Relaxed structures: amorphous Hf53Si47 oxynitride with 8% N

A learned potential made each cell by melting and quenching, and DFT then relaxed it at 0 K.

A cell of the glass, with its volume free (Hf19N6O63Si17), relaxed in r2SCAN+rVV10:
105
Lattice="11.1345 0 0 0 11.1345 0 0 0 11.1345" pbc="T T T"
O 3.15 3.254 0.031
O 6.894 8.074 0.093
O 5.212 1.788 0.358
Hf 4.942 3.914 0.446
O 9.447 9.044 0.39
O 9.147 3.912 0.795
O 10.064 6.462 0.924
Hf 5.289 6.948 0.98
Si 1.143 0.699 1.078
O 1.195 4.802 1.069
O 7.152 5.837 1.146
O 0.38 2.112 1.285
O 8.381 0.62 1.461
O 2.8 0.879 1.534
O 6.667 3.404 1.605
Si 7.869 4.493 1.725
O 1.439 7.354 1.747
Hf 6.594 1.267 1.862
Hf 9.539 10.186 1.931
O 5.876 10.529 1.932
O 4.283 5.239 1.979
Si 10.979 7.104 2.042
O 0.47 10.682 2.015
Hf 10.848 3.642 2.345
Hf 2.37 5.521 2.611
O 5.362 7.962 2.619
O 7.882 9.06 2.782
Si 6.241 9.284 2.843
O 10.629 8.467 2.873
O 8.774 4.422 3.05
Si 3.333 0.497 3.062
O 3.258 10.034 3.189
O 10.997 5.948 3.254
Hf 1.673 8.85 3.347
O 4.8 1.179 3.411
O 1.48 3.916 3.521
O 7.064 1.953 3.84
N 10.312 2.322 3.842
N 2.576 7.103 3.982
O 2.334 1.204 4.071
O 9.421 10.691 4.091
O 6.167 9.524 4.494
O 8.916 7.032 4.603
Si 5.731 1.642 4.75
Si 9.984 0.931 4.794
Si 10.282 6.17 4.779
Hf 8.418 8.913 4.842
Hf 8.6 3.474 4.949
O 4.235 5.253 4.934
Hf 1.21 2.447 4.982
O 6.94 4.633 4.957
O 1.048 9.362 5.128
O 10.195 4.667 5.296
Si 3.484 6.653 5.298
O 5.043 2.94 5.413
Si 5.492 4.483 5.604
O 4.734 7.606 5.711
O 0.147 0.923 5.765
O 8.797 1.522 5.783
O 0.094 7.021 5.77
O 5.941 0.636 5.954
Si 5.479 9.009 5.956
Si 0.148 8.604 6.238
N 9.717 9.187 6.446
O 2.358 2.966 6.488
O 7.05 8.651 6.483
O 2.618 6.302 6.66
O 8.597 3.675 7.044
N 4.551 9.919 7
O 5.649 4.928 7.213
O 1.139 8.395 7.591
Hf 8.859 1.714 7.85
O 7.878 0.023 7.854
Hf 5.715 0.416 7.975
Si 2.921 2.863 7.98
Si 1.875 6.959 7.962
Hf 8.32 9.218 7.956
O 1.692 11.057 8.017
O 6.74 2.21 8.103
Hf 3.072 9.7 8.32
O 4.192 1.898 8.355
Hf 7.199 4.11 8.435
O 3.207 4.37 8.587
O 10.482 1.003 8.738
O 3.232 7.608 8.673
Hf 4.537 5.902 8.823
O 1.189 6.003 9.021
O 6.003 7.272 8.963
Si 0.911 0.887 9.092
N 1.786 2.375 9.144
O 9.137 7.899 9.08
O 6.52 9.801 9.19
O 4.2 10.837 9.49
O 8.512 2.835 9.611
O 5.78 4.396 9.829
O 8.506 5.317 9.769
O 10.876 3.93 9.986
Si 5.899 8.562 9.991
Hf 1.62 4.364 10.203
Si 9.353 4.022 10.304
Hf 3.382 1.299 10.467
N 1.459 0.3 10.62
O 4.077 5.824 10.776
Hf 8.719 7.299 10.859
O 4.566 8.453 10.901

A cell of the glass, with its volume free (Hf17N4O58Si15), relaxed in r2SCAN+rVV10:
94
Lattice="10.8889 0 0 0 10.8889 0 0 0 10.8889" pbc="T T T"
Hf 2.103 1.776 0.064
O 7.699 1.843 0.066
Hf 3.918 4.526 0.149
O 3.224 8.376 0.074
O 7.127 10.177 0.29
O 9.544 3.666 0.512
Hf 0.298 4.833 0.613
Si 8.81 7.461 0.59
O 1.194 9.908 0.727
O 7.344 6.811 0.811
O 10.123 6.52 0.937
Si 2.752 7.078 0.899
O 1.932 3.529 1.154
O 4.187 6.326 1.311
O 4.618 3.393 1.505
Hf 7.873 3.102 1.666
O 9.032 8.597 1.742
O 1.672 7.366 2.031
O 1.527 1.181 2.096
Hf 7.23 9.646 2.173
Hf 6.044 6.449 2.293
Si 1.348 10.426 2.276
O 5.273 9.758 2.375
O 6.817 4.629 2.457
O 0.379 4.649 2.709
O 2.734 9.855 2.839
O 6.589 1.999 2.872
Hf 10.817 7.688 2.937
Hf 1.591 2.952 3.142
N 9.078 2.812 3.199
N 0.089 9.865 3.202
N 6.919 7.892 3.392
O 8.257 10.853 3.434
Hf 5.207 3.433 3.535
Si 4.146 9.427 3.452
O 9.178 6.356 3.658
O 4.131 7.831 3.819
O 3.302 3.194 3.901
O 5.092 5.488 4.036
Si 9.663 10.271 4.124
Hf 9.845 4.411 4.205
Si 8.182 7.47 4.383
Hf 7.781 1.847 4.568
O 0.602 7.167 4.626
O 9.189 8.765 4.643
O 0.421 3.005 4.77
O 4.342 10.312 4.798
Si 4.246 6.605 4.908
O 2.026 0.843 5.193
O 9.798 0.566 5.273
O 5.894 2.48 5.255
O 2.87 6.046 5.416
O 8.346 3.678 5.532
O 7.739 6.784 5.787
Si 3.187 10.794 5.836
O 10.521 5.051 6.135
O 5.142 7.061 6.204
Hf 0.593 1.721 6.296
O 7.464 0.701 6.377
Hf 1.161 6.382 6.383
O 2.479 9.473 6.466
Si 6.54 6.715 6.893
O 3.935 0.685 7.015
Hf 5.708 1.415 7.209
Hf 8.959 4.435 7.274
O 0.312 10.72 7.319
O 6.71 5.16 7.409
O 0.658 7.964 7.447
Hf 9.082 10.807 7.37
O 1.67 2.721 7.539
O 8.945 8.903 7.51
O 9.839 2.475 7.579
Si 1.3 9.413 7.591
O 2.03 5.327 7.927
O 5.402 3.097 8.117
O 9.166 6.222 8.173
O 6.905 7.595 8.193
Si 8.545 7.677 8.478
Si 1.721 3.931 8.599
Si 6.354 4.205 8.737
O 6.203 0.581 8.97
O 7.91 3.687 8.964
O 1.885 9.589 9.07
N 8.85 0.456 9.247
O 0.323 4.077 9.504
Hf 9.549 2.342 9.703
O 2.864 3.336 9.697
O 5.584 4.872 9.981
O 8.914 8.065 9.997
Si 7.37 0.445 10.082
O 0.407 1.501 10.217
Si 2.44 9.734 10.553
O 3.283 0.217 10.688
O 2.155 5.839 10.886

A cell of the glass, with its volume free (Hf18N6O59Si16), relaxed in r2SCAN+rVV10:
99
Lattice="10.8192 0 0 0 10.8192 0 0 0 10.8192" pbc="T T T"
N 1.91 1.548 0.123
O 8.86 4.925 0.063
Hf 8.707 9.072 0.094
O 2.468 8.31 0.187
O 7.796 7.347 0.309
Si 7.249 1.276 0.366
O 0.274 6.805 0.381
O 4.868 8.069 0.504
N 4.446 3.449 0.66
O 8.577 0.37 0.839
O 5.785 0.797 0.835
Si 7.924 5.944 1.024
O 10.346 2.914 1.112
Hf 10.8 5.016 1.247
O 6.431 5.318 1.2
O 7.555 2.607 1.282
O 3.564 0.658 1.711
Si 2.087 1.288 1.78
Hf 3.895 7.719 2.235
O 9.042 8.723 2.197
O 9.004 5.924 2.255
O 6.684 9.844 2.276
Hf 9.055 2.006 2.409
Hf 4.094 3.803 2.683
O 1.152 0.398 2.789
O 2.328 2.619 2.826
Hf 5.102 0.021 2.929
O 0.985 5.214 2.873
N 3.504 5.783 2.924
Si 8.037 9.694 3.045
O 1.809 7.743 3.194
O 5.54 7.655 3.213
O 3.546 9.506 3.205
O 5.201 2.009 3.381
O 8.784 0.276 3.498
Si 2.017 6.172 3.707
Hf 9.185 7.259 3.9
N 10.227 2.723 4.034
O 7.699 2.787 4.088
Hf 1.658 9.604 4.148
N 5.426 4.331 4.177
Hf 1.254 2.009 4.535
O 8.063 8.991 4.527
Si 6.045 2.841 4.587
Hf 5.701 6.28 4.582
O 7.637 6.363 4.646
O 10.599 8.81 4.595
O 10.404 5.973 4.739
O 5.763 10.608 4.803
Si 8.982 2.928 5.146
O 0.428 0.29 5.243
O 2.807 0.533 5.206
O 2.177 6.248 5.332
Hf 9.455 10.335 5.371
O 1.748 3.361 5.873
O 2.538 8.97 6.043
N 5.93 2.226 6.116
O 8.901 4.259 6.065
Si 5.751 0.609 6.196
O 8.942 1.631 6.176
Si 9.87 5.576 6.189
O 4.757 6.92 6.216
Si 2.905 10.508 6.606
O 9.291 7.036 6.694
Hf 3.039 7.066 6.962
O 4.486 10.629 7.089
Si 1.498 4.178 7.229
O 0.216 5.154 7.22
O 9.446 10.176 7.344
O 6.902 10.8 7.254
O 2.713 5.147 7.825
O 6.994 7.897 7.775
O 1.829 10.717 7.799
Hf 8.489 1.203 8.145
Si 8.441 7.265 8.073
Hf 5.923 9.392 8.412
O 1.34 3.119 8.458
O 8.318 5.714 8.53
Hf 0.183 9.838 8.537
O 4.098 8.055 8.649
O 1.226 8.014 8.777
O 9.139 3.149 8.922
O 3.929 2.465 9.029
O 9.321 8.225 9.065
O 10.195 0.801 9.241
Si 8.232 4.396 9.431
O 7.177 1.491 9.588
Hf 3.085 4.097 9.687
O 6.686 4.087 9.737
O 7.187 9.727 9.831
O 4.265 10.169 9.842
O 4.5 5.496 9.964
Hf 0.326 2.456 10.076
Si 3.88 8.603 10.185
Si 0.966 7.987 10.407
Hf 4.096 1.29 10.579
O 0.058 9.373 10.601
O 1.292 4.342 10.689
Si 5.558 4.586 10.813

A cell of the glass, with its volume free (Hf19N6O63Si17), relaxed in r2SCAN+rVV10:
105
Lattice="11.421 0 0 0 11.421 0 0 0 11.421" pbc="T T T"
O 8.975 1.099 0.062
Hf 3.318 10.766 0.437
O 8.976 3.814 0.533
O 4.518 5.814 0.491
O 3.645 3.277 0.78
Hf 0.309 10.23 0.85
Hf 5.123 7.619 0.891
O 10.704 8.638 0.892
O 1.835 0.606 1.098
O 11.04 2.364 1.26
Hf 1.66 2.554 1.34
Si 9.758 1.252 1.449
Hf 7.686 5.411 1.363
Si 4.541 4.508 1.484
O 9.782 5.958 1.576
O 6.85 7.205 1.707
N 6.119 4.028 1.777
O 1.917 9.468 1.808
O 4.697 11.042 1.854
O 10.47 11.322 1.913
O 0.948 4.449 2.12
Hf 10.2 4.041 2.307
O 4.019 8.155 2.447
O 8.901 2.082 2.525
O 3.572 4.963 2.71
O 1.724 6.885 2.746
Si 2.473 8.338 2.884
Si 2.02 5.312 3.038
O 2.524 2.41 3.133
O 8.363 4.577 3.138
Hf 7.117 2.985 3.232
O 6.524 0.999 3.336
Si 5.287 11.328 3.319
O 10.642 3.365 4.149
N 6.193 10.146 4.156
O 4.122 0.563 4.259
Si 2.868 1.562 4.414
O 2.139 8.87 4.379
O 1.862 4.918 4.597
Si 6.454 8.588 4.562
O 5.818 3.362 4.693
O 5.452 7.375 4.756
O 1.591 0.673 4.869
Hf 7.662 0.186 5.017
O 8.349 2.136 5.044
O 9.108 10.345 5.041
O 10.569 8.173 5.302
Si 9.886 2.658 5.371
N 7.732 8.11 5.543
O 10.627 1.269 5.845
O 3.1 2.537 5.792
Si 9.214 8.911 5.838
Hf 0.957 8.496 5.914
Si 5.979 3.998 6.128
Si 0.619 0.591 6.152
O 7.333 4.901 6.345
Hf 2.669 5.032 6.337
O 4.781 5.13 6.415
O 1.976 6.835 6.495
Hf 6.354 6.768 6.538
O 0.533 10.441 6.562
O 9.898 3.617 6.664
O 7.088 0.1 6.862
Si 2.954 1.816 7.274
O 5.926 2.9 7.311
O 9.389 9.164 7.434
O 4.093 0.69 7.474
N 1.37 1.227 7.585
O 5.189 7.892 7.566
O 1.287 4.624 7.745
O 10.503 6.388 7.667
Hf 9.171 5.016 7.828
O 0.938 8.53 8.056
O 7.552 6.485 8.294
O 3.119 3.01 8.353
Si 6.985 11.355 8.456
Hf 0.905 6.538 8.574
O 3.165 9.929 8.59
Hf 1.01 10.384 8.735
Si 6.49 2.905 8.818
O 5.651 10.48 8.826
Si 4.189 11.193 8.823
Hf 0.627 2.958 8.904
O 7.934 3.621 8.974
Si 9.289 9.492 9.026
O 2.908 6.75 9.137
O 8.241 10.71 9.146
O 6.845 1.373 9.211
Hf 4.195 8.152 9.201
O 10.423 4.185 9.327
O 10.734 1.658 9.489
O 10.684 10.117 9.582
Si 7.529 7.151 9.804
O 5.45 3.509 9.866
N 8.814 8.216 9.992
N 3.873 0.633 10.245
O 5.996 7.57 10.235
Hf 3.721 2.652 10.27
Hf 9.23 2.71 10.319
O 0.234 6.574 10.405
O 1.671 2.945 10.622
O 1.573 10.299 10.661
O 8.087 6.01 10.845
O 4.102 9.026 11.143
Hf 10.064 7.1 11.355

A cell of the glass, with its volume free (Hf18N4O62Si16), relaxed in r2SCAN+rVV10:
100
Lattice="10.8874 0 0 0 10.8874 0 0 0 10.8874" pbc="T T T"
O 4.12 0.293 0.253
Hf 8.42 7.975 0.469
Si 5.651 0.611 0.602
O 6.251 3.712 0.581
O 3.254 3.931 0.568
O 6.361 7.556 0.715
Hf 10.358 2.683 0.893
O 6.849 10.458 0.936
O 8.954 1.142 1.051
O 1.227 6.098 1.29
O 3.323 8.86 1.307
Hf 7.168 5.416 1.405
Hf 10.371 10.353 1.836
O 0.688 1.146 1.857
O 5.702 1.575 1.908
Hf 4.511 3.342 1.912
O 8.757 3.97 1.896
O 0.678 3.651 2.073
O 8.522 6.826 2.14
O 5.167 5.361 2.242
O 0.853 9.011 2.172
O 8.732 9.38 2.495
Si 0.897 5.156 2.567
Si 2.408 9.149 2.612
O 3.067 2.297 2.682
Hf 7.594 0.815 2.85
Si 1.903 1.279 3.003
O 2.619 10.692 3.021
O 10.405 5.459 3.46
O 9.573 0.809 3.637
O 2.899 8.071 3.679
O 7.408 2.529 3.789
O 7.064 5.267 3.844
O 1.949 5.426 3.757
Hf 8.715 4.174 3.903
Si 5.417 5.238 3.865
Hf 8.788 7.842 3.913
O 4.983 3.661 4.009
O 6.366 0.111 4.229
O 6.9 7.875 4.335
O 10.791 8.081 4.541
N 1.193 1.519 4.55
O 4.605 6.272 4.744
Si 10.401 1.524 4.896
Si 3.707 7.625 5.003
Hf 0.68 6.252 5.088
Hf 5.482 1.97 5.222
O 9.621 2.948 5.265
O 3.8 0.874 5.366
O 8.709 9.363 5.383
O 9.247 6.033 5.513
Hf 6.519 9.422 5.458
O 4.629 8.771 5.58
O 1.609 10.048 5.705
Si 2.236 0.686 5.764
O 2.47 7.158 6.001
Hf 10.643 9.414 6.096
O 10.217 0.649 6.265
O 7.042 1.645 6.486
O 4.672 3.077 6.59
O 1.042 5.053 6.575
Si 9.286 6.594 7.048
O 6.96 4.281 7.066
O 10.647 7.518 7.108
O 1.871 1.237 7.261
Hf 8.346 2.767 7.393
O 8.027 7.517 7.392
O 6.473 9.571 7.442
Si 5.371 4.172 7.525
O 4.326 5.425 7.562
Hf 2.431 5.904 7.625
O 10.495 3.039 7.855
O 0.047 9.838 8.132
O 9.414 5.449 8.189
Hf 0.208 1.001 8.275
Si 6.994 8.355 8.313
O 8.946 0.942 8.581
O 5.998 7.247 8.915
O 5.352 3.593 9.056
O 1.759 4.445 9.089
Si 0.403 3.536 9.202
O 1.852 7.062 9.223
O 7.979 3.207 9.377
Hf 0.516 8.621 9.592
O 7.722 9.045 9.619
Si 9.373 5.679 9.808
Si 6.516 3.066 10.002
O 4.592 8.954 10.014
N 0.465 2.086 10.069
Hf 8.329 0.056 10.197
O 6.378 1.397 10.213
O 10.08 7.139 10.179
O 1.993 9.832 10.153
O 10.362 4.435 10.308
Si 5.291 7.516 10.356
N 7.952 5.951 10.558
O 4.207 6.388 10.636
Hf 2.477 5.547 10.759
Si 3.444 9.723 10.835
N 9.905 9.697 10.845

A cell of the glass, with its volume free (Hf18N6O59Si16), relaxed in r2SCAN+rVV10:
99
Lattice="10.8096 0 0 0 10.8096 0 0 0 10.8096" pbc="T T T"
O 8.66 7.021 0.124
O 1.072 2.987 0.326
Si 10.071 7.869 0.259
Hf 4.042 6.302 0.496
O 7.529 4.72 0.794
Hf 5.923 3.611 0.968
Hf 3.634 10.113 1.033
O 2.576 1.137 1.103
O 2.111 5.445 1.304
O 6.437 1.867 1.644
O 3.898 7.964 1.658
O 10.24 8.35 1.795
O 8.28 10.162 1.841
O 10.755 0.185 1.881
Hf 0.579 2.025 2.101
O 5.466 10.291 2.081
O 5.407 5.444 2.197
O 6.947 8.021 2.332
O 9.61 2.813 2.435
Si 9.803 9.802 2.367
Si 6.889 9.614 2.481
O 4.613 3.184 2.913
Si 1.733 5.279 2.906
O 2.711 9.716 2.921
O 1.481 3.689 3.199
Hf 5.863 1.386 3.431
Si 4.563 4.722 3.465
O 8.522 5.143 3.475
O 0.453 6.086 3.452
Hf 6.953 6.448 3.477
Si 8.795 3.508 3.628
Hf 3.578 7.881 3.602
N 3.21 5.76 3.679
O 1.166 1.43 4.01
O 9.873 9.596 3.97
O 6.895 10.235 4.035
N 7.388 2.76 4.187
O 5.355 7.685 4.442
O 4.212 0.537 4.485
Hf 2.264 10.681 4.599
N 5.672 4.947 4.771
O 8.157 7.316 4.806
O 9.857 3.641 4.886
Hf 9.988 6.064 5.074
Hf 0.883 3.086 5.234
O 2.577 8.705 5.236
Si 6.422 3.503 5.371
O 5.392 2.228 5.493
Si 10.144 9.276 5.549
Hf 6.912 8.92 5.671
O 0.992 4.985 5.907
N 0.101 7.771 5.934
O 0.581 10.317 5.861
Si 4.563 0.902 6.198
O 8.697 9.463 6.282
O 2.959 0.465 6.501
Hf 4.681 5.985 6.465
Si 1.728 7.975 6.473
O 5.554 10.349 6.484
O 9.086 5.386 6.744
N 2.756 6.687 6.805
O 0.916 2.238 6.941
O 6.829 3.994 6.895
N 3.55 4.179 6.895
O 6.226 7.41 6.851
Si 2.14 5.119 7.107
Hf 1.111 0.456 7.704
Si 8.168 4.56 7.716
O 4.795 1.544 7.779
O 1.901 8.877 7.911
O 10.027 0.162 7.954
O 7.25 0.912 8.433
O 8.678 3.215 8.436
O 5.219 5.596 8.351
O 1.361 4.871 8.494
Hf 4.562 3.519 8.623
O 4.521 8.646 8.645
Hf 5.544 10.573 8.673
Hf 6.319 7.308 8.921
O 7.79 5.599 9.005
O 7.138 9.207 8.958
Si 2.955 8.347 9.137
Si 7.767 2.191 9.322
Hf 8.81 10.475 9.307
O 3.101 2.641 9.542
O 1.348 0.762 9.62
O 2.951 6.812 9.715
O 6.396 2.982 9.779
O 9.937 9.173 10.175
O 4.776 0.117 10.385
O 8.695 1.39 10.366
Hf 0.962 5.062 10.374
O 2.61 9.27 10.403
Si 2.107 1.854 10.491
O 9.862 4.663 10.455
Si 8.491 5.458 10.568
O 0.441 6.937 10.568
O 4.44 4.399 10.669
O 5.733 7.04 10.714
